Relaxed structures: Pm-3m CoGa(110) on P2/c LuTaO4(010)

7 cells of CoGa(110) on 3 of LuTaO4(010), with [1-12] along [101]; the film is strained by +2.2% and −4.5% in the plane and +0.5% along its normal. The learned potential PET-MAD placed the film on the substrate, for up to three pairs of terminations. DFT then relaxed up to 6 Å on each side of the interface, with the rest of the substrate held and the rest of the film rigid, and the same atoms of each slab alone.

The interface (42 Co, 42 Ga, 24 Lu, 96 O and 24 Ta atoms), relaxed in r2SCAN+rVV10:
228
Lattice="-4.4925 5.1611 0 -10.5696 -5.1611 0 0 0 48" pbc="T T F"
O -8.922 -2.767 7.443
O -11.427 0.193 7.443
O -6.406 0.193 7.443
O -1.385 0.193 7.443
O -8.394 2.394 7.443
O -3.373 2.394 7.443
Lu -10.177 -1.288 8.405
Lu -5.157 -1.288 8.405
Lu -4.628 3.873 8.405
Ta -7.93 -3.87 8.53
Ta -7.402 1.291 8.53
Ta -2.382 1.291 8.53
O -11.616 -2.629 9.294
O -6.595 -2.629 9.294
O -13.755 0.048 9.292
O -8.734 0.048 9.292
O -3.713 0.048 9.292
O -6.067 2.532 9.294
O -8.973 -2.552 10.107
O -11.376 -0.03 10.108
O -6.356 -0.03 10.108
O -1.335 -0.03 10.108
O -8.445 2.609 10.107
O -3.424 2.609 10.107
Ta -12.684 -1.291 10.798
Ta -7.664 -1.291 10.798
Ta -2.643 -1.291 10.798
Lu -10.438 -3.87 11.158
Lu -9.91 1.291 11.158
Lu -4.889 1.291 11.158
O -11.517 -2.126 11.979
O -6.496 -2.126 11.979
O -13.853 -0.455 11.977
O -8.832 -0.456 11.977
O -3.812 -0.456 11.977
O -5.968 3.035 11.979
O -9.118 -3.051 12.866
O -11.229 0.47 12.866
O -6.208 0.47 12.866
O -1.188 0.47 12.866
O -8.59 2.11 12.866
O -3.569 2.11 12.866
Lu -10.174 -1.29 13.677
Lu -5.153 -1.29 13.677
Lu -4.625 3.871 13.677
Ta -7.927 -3.871 14.055
Ta -7.399 1.29 14.055
Ta -2.378 1.29 14.055
O -11.637 -2.58 14.766
O -6.616 -2.58 14.766
O -13.731 -0.001 14.766
O -8.71 -0.001 14.766
O -3.69 -0.001 14.766
O -6.088 2.581 14.766
O -8.974 -2.581 15.483
O -11.373 0.001 15.483
O -6.352 0.001 15.483
O -1.331 0.001 15.483
O -8.446 2.58 15.483
O -3.425 2.58 15.483
Ta -12.684 -1.29 16.194
Ta -7.663 -1.29 16.194
Ta -2.642 -1.29 16.194
Lu -10.438 -3.871 16.572
Lu -9.909 1.29 16.572
Lu -4.889 1.29 16.572
O -11.493 -2.11 17.383
O -6.472 -2.11 17.383
O -13.875 -0.47 17.383
O -8.854 -0.47 17.383
O -3.833 -0.47 17.383
O -5.944 3.051 17.383
O -9.118 -3.051 18.239
O -11.229 0.47 18.239
O -6.208 0.47 18.239
O -1.188 0.47 18.239
O -8.59 2.11 18.239
O -3.569 2.11 18.239
Lu -10.174 -1.29 19.05
Lu -5.153 -1.29 19.05
Lu -4.625 3.871 19.05
Ta -7.927 -3.871 19.428
Ta -7.399 1.29 19.428
Ta -2.378 1.29 19.428
O -11.637 -2.58 20.139
O -6.616 -2.58 20.139
O -13.731 -0.001 20.139
O -8.71 -0.001 20.139
O -3.69 -0.001 20.139
O -6.088 2.581 20.139
O -8.974 -2.581 20.856
O -11.373 0.001 20.856
O -6.352 0.001 20.856
O -1.331 0.001 20.856
O -8.446 2.58 20.856
O -3.425 2.58 20.856
Ta -12.684 -1.29 21.567
Ta -7.663 -1.29 21.567
Ta -2.642 -1.29 21.567
Lu -10.438 -3.871 21.945
Lu -9.909 1.29 21.945
Lu -4.889 1.29 21.945
O -11.493 -2.11 22.756
O -6.472 -2.11 22.756
O -13.875 -0.47 22.756
O -8.854 -0.47 22.756
O -3.833 -0.47 22.756
O -5.944 3.051 22.756
O -9.107 -3.059 23.622
O -1.196 0.448 23.631
O -11.24 0.478 23.622
O -6.199 0.474 23.631
O -8.581 2.132 23.631
O -3.579 2.107 23.631
Lu -10.173 -1.29 24.407
Lu -5.154 -1.29 24.457
Lu -4.623 3.87 24.457
Ta -7.927 -3.871 24.814
Ta -7.389 1.299 24.794
Ta -2.388 1.281 24.794
O -11.704 -2.527 25.362
O -8.642 -0.055 25.362
O -6.656 -2.562 25.536
O -13.69 -0.019 25.536
O -3.667 -0.019 25.513
O -6.11 2.598 25.513
O -9.09 -2.588 26.27
O -1.234 -0.066 26.3
O -11.256 0.006 26.269
O -6.31 -0.025 26.311
O -8.542 2.645 26.3
O -3.467 2.604 26.312
Ta -12.561 -1.345 26.909
Ta -7.785 -1.237 26.909
Ta -7.134 3.87 27.004
Lu -4.888 1.29 27.293
Lu -10.321 -4.077 27.379
Lu -10.026 1.495 27.378
O -11.59 -2.483 27.986
O -8.755 -0.098 27.986
O -3.44 -0.051 28.145
O -6.337 2.63 28.147
O -6.997 -2.292 28.212
O -13.348 -0.289 28.212
Ga -12.084 -2.777 30.112
Ga -8.26 0.198 30.112
Ga -5.432 -0.582 30.21
Co -3.475 0.94 30.212
Co -6.3 1.644 30.21
Ga -4.342 3.165 30.21
Ga -9.37 -3.474 30.346
Co -7.358 -2.061 30.326
Co -12.985 -0.518 30.326
Ga -10.973 0.896 30.346
Ga -2.64 -1.289 30.39
Co -10.172 -1.289 30.49
Co -0.703 0.187 30.477
Co -9.071 2.396 30.478
Ga -4.887 1.292 32.234
Ga -5.988 -2.395 32.342
Ga -8.754 -1.651 32.337
Ga -11.589 -0.927 32.337
Ga -14.355 -0.183 32.342
Co -6.82 -0.175 32.33
Ga -2.112 0.565 32.331
Ga -7.662 2.018 32.33
Co -2.953 2.758 32.33
Co -7.925 -3.87 32.379
Co -10.734 -3.128 32.433
Co -4.047 -0.907 32.403
Co -9.609 0.55 32.433
Co -5.726 3.49 32.403
Co -3.496 0.926 34.349
Co -6.277 1.656 34.349
Ga -9.322 -3.498 34.369
Ga -12.127 -2.764 34.368
Co -7.372 -2.025 34.358
Co -10.171 -1.289 34.38
Ga -2.64 -1.289 34.368
Co -12.971 -0.553 34.358
Ga -5.439 -0.545 34.358
Ga -8.216 0.186 34.368
Co -0.698 0.181 34.377
Ga -11.021 0.92 34.369
Co -9.075 2.402 34.377
Ga -4.335 3.128 34.358
Co -7.925 -3.87 36.364
Co -10.719 -3.132 36.364
Ga -5.981 -2.395 36.388
Ga -8.775 -1.658 36.388
Ga -11.568 -0.92 36.388
Co -4.037 -0.92 36.364
Ga -14.362 -0.183 36.388
Co -6.831 -0.183 36.364
Co -9.624 0.554 36.364
Ga -2.093 0.554 36.388
Ga -4.887 1.292 36.388
Ga -7.68 2.029 36.388
Co -2.943 2.766 36.364
Co -5.736 3.503 36.364
Co -7.379 -2.028 38.344
Co -10.173 -1.29 38.344
Co -12.966 -0.553 38.344
Co -0.698 0.184 38.344
Co -3.491 0.922 38.344
Co -6.285 1.659 38.344
Co -9.078 2.396 38.344
Ga -9.323 -3.502 38.392
Ga -12.116 -2.764 38.392
Ga -2.641 -1.29 38.392
Ga -5.435 -0.553 38.392
Ga -8.228 0.185 38.392
Ga -11.022 0.922 38.392
Ga -4.34 3.134 38.392
Co -7.927 -3.869 40.28
Co -10.72 -3.132 40.28
Co -4.039 -0.92 40.28
Co -6.832 -0.183 40.28
Co -9.626 0.555 40.28
Co -2.944 2.766 40.28
Co -5.738 3.504 40.28
Ga -5.983 -2.394 40.609
Ga -8.777 -1.657 40.609
Ga -11.57 -0.92 40.609
Ga -14.364 -0.182 40.609
Ga -2.095 0.555 40.609
Ga -4.889 1.292 40.609
Ga -7.682 2.03 40.609

The strained slab of Pm-3m CoGa(110) alone (42 Co and 42 Ga atoms), relaxed in r2SCAN+rVV10:
84
Lattice="-4.4925 5.1611 0 -10.5696 -5.1611 0 0 0 24" pbc="T T F"
Ga -9.319 -3.499 6.771
Ga -12.114 -2.762 6.769
Ga -2.638 -1.287 6.772
Ga -5.432 -0.55 6.769
Ga -8.224 0.187 6.769
Ga -11.019 0.924 6.772
Ga -4.337 3.136 6.769
Co -7.376 -2.025 7.097
Co -10.169 -1.288 7.097
Co -12.962 -0.551 7.097
Co -0.694 0.187 7.096
Co -3.488 0.924 7.096
Co -6.28 1.662 7.097
Co -9.074 2.398 7.096
Co -10.714 -3.133 9.033
Ga -5.978 -2.394 8.985
Ga -8.771 -1.657 8.986
Ga -11.565 -0.921 8.986
Co -4.033 -0.921 9.033
Ga -14.359 -0.184 8.985
Co -6.827 -0.183 9.034
Co -9.622 0.554 9.033
Ga -2.089 0.555 8.986
Co -12.415 1.291 9.033
Ga -4.883 1.291 8.986
Ga -7.678 2.028 8.986
Co -2.939 2.765 9.034
Co -5.734 3.503 9.033
Ga -9.317 -3.5 10.99
Ga -12.11 -2.763 10.99
Co -7.373 -2.026 11.013
Co -10.167 -1.288 11.013
Co -12.961 -0.551 11.013
Ga -5.429 -0.551 10.99
Ga -8.223 0.186 10.99
Co -0.692 0.186 11.013
Ga -11.017 0.924 10.99
Co -3.485 0.924 11.013
Co -6.279 1.661 11.013
Co -9.073 2.398 11.013
Ga -4.336 3.136 10.99
Ga -7.128 3.873 10.99
Co -10.714 -3.131 12.986
Ga -5.976 -2.394 13.01
Ga -8.77 -1.657 13.01
Ga -11.563 -0.919 13.01
Co -4.032 -0.92 12.986
Ga -14.357 -0.182 13.01
Co -6.826 -0.182 12.986
Co -9.619 0.555 12.986
Ga -2.088 0.555 13.01
Co -12.413 1.292 12.986
Ga -4.882 1.292 13.01
Ga -7.675 2.03 13.01
Co -2.938 2.767 12.986
Co -5.731 3.504 12.986
Ga -9.318 -3.501 15.014
Ga -12.111 -2.764 15.014
Co -7.374 -2.027 14.967
Co -10.168 -1.29 14.967
Co -12.961 -0.552 14.967
Ga -5.43 -0.552 15.014
Ga -8.223 0.186 15.014
Co -0.693 0.185 14.967
Ga -11.017 0.923 15.014
Co -3.486 0.922 14.967
Co -6.28 1.66 14.967
Co -9.073 2.397 14.967
Ga -4.335 3.135 15.014
Ga -7.129 3.872 15.014
Co -7.922 -3.868 16.903
Co -10.715 -3.131 16.903
Co -4.034 -0.919 16.903
Co -6.827 -0.182 16.903
Co -9.621 0.555 16.903
Co -2.939 2.767 16.903
Co -5.733 3.505 16.903
Ga -5.978 -2.393 17.231
Ga -8.772 -1.656 17.231
Ga -11.565 -0.919 17.231
Ga -14.359 -0.181 17.231
Ga -2.09 0.556 17.231
Ga -4.884 1.293 17.231
Ga -7.677 2.03 17.231
